Relaxed structures from a DFT study of the aqueous oxidation of the Si-Ge bond of SiH3-GeH3 (a cluster model of SiGe) by H2O2; 3 further explicit waters, multistep oxidation

They can include metastable forms and fragments. Learned potentials proposed many of the starting structures.

The reactants' complex (1 Ge, 14 H, 5 O and 1 Si atoms, singlet), relaxed in B3LYP-D4 in a continuum of water:
21
pbc="F F F"
Si -2.181 -1.47 1.241
Ge 0.175 -1.574 1.628
O -1.093 -0.133 -2.008
O -0.189 0.28 -3.056
O 2.187 0.042 -1.805
O 1.669 1.697 0.373
O -0.95 2.064 -0.455
H -2.911 -1.738 2.508
H -2.587 -2.491 0.241
H -2.58 -0.129 0.746
H 0.528 -2.843 2.432
H 0.648 -0.351 2.443
H 0.961 -1.609 0.305
H -1.119 0.672 -1.42
H 1.718 1.235 1.226
H 0.706 0.151 -2.634
H 2.292 -0.856 -1.455
H 2.067 0.608 -1.007
H 2.23 2.483 0.476
H -0.037 1.988 -0.091
H -1.535 1.977 0.313

The products' complex (1 Ge, 14 H, 5 O and 1 Si atoms, singlet), relaxed in B3LYP-D4 in a continuum of water:
21
pbc="F F F"
Si 1.447 1.294 1.486
Ge 1.02 1.38 -1.663
O 1.409 0.647 -0.03
O 0.659 -2.059 -0.091
O -1.452 -1.527 -1.851
O -2.339 0.174 0.145
O -1.155 -1.557 1.928
H 2.506 2.331 1.587
H 0.142 1.916 1.827
H 1.736 0.193 2.435
H -0.42 1.902 -1.571
H 1.183 0.213 -2.638
H 2.043 2.506 -1.881
H -1.809 0.983 0.081
H 1.051 -1.159 -0.079
H -0.039 -1.986 -0.784
H -1.819 -0.865 -1.214
H -1.1 -0.998 -2.583
H -1.926 -0.346 0.877
H -0.701 -1.23 2.72
H -0.435 -1.813 1.299

An intermediate (1 Ge, 14 H, 5 O and 1 Si atoms, singlet), relaxed in B3LYP-D4 in a continuum of water:
21
pbc="F F F"
Si -1.007 -0.991 -1.906
Ge 0.958 0.395 -2.032
O -0.838 -0.681 0.109
O -1.845 -1.42 0.856
O -1.028 1.74 1.113
O 1.058 1.387 2.423
O 1.326 -0.94 1.571
H -1.036 -1.213 -3.434
H -0.927 -2.438 -1.537
H -2.352 -0.357 -1.797
H 2.168 -0.449 -2.511
H 0.75 1.475 -3.126
H 1.43 1.145 -0.765
H -0.916 2.399 0.41
H -1.643 -2.346 0.625
H 0.868 1.388 3.378
H -1.024 0.84 0.651
H 1.256 0.387 2.121
H 0.16 1.634 1.902
H 2.109 -1.033 1.006
H 0.533 -0.921 0.943
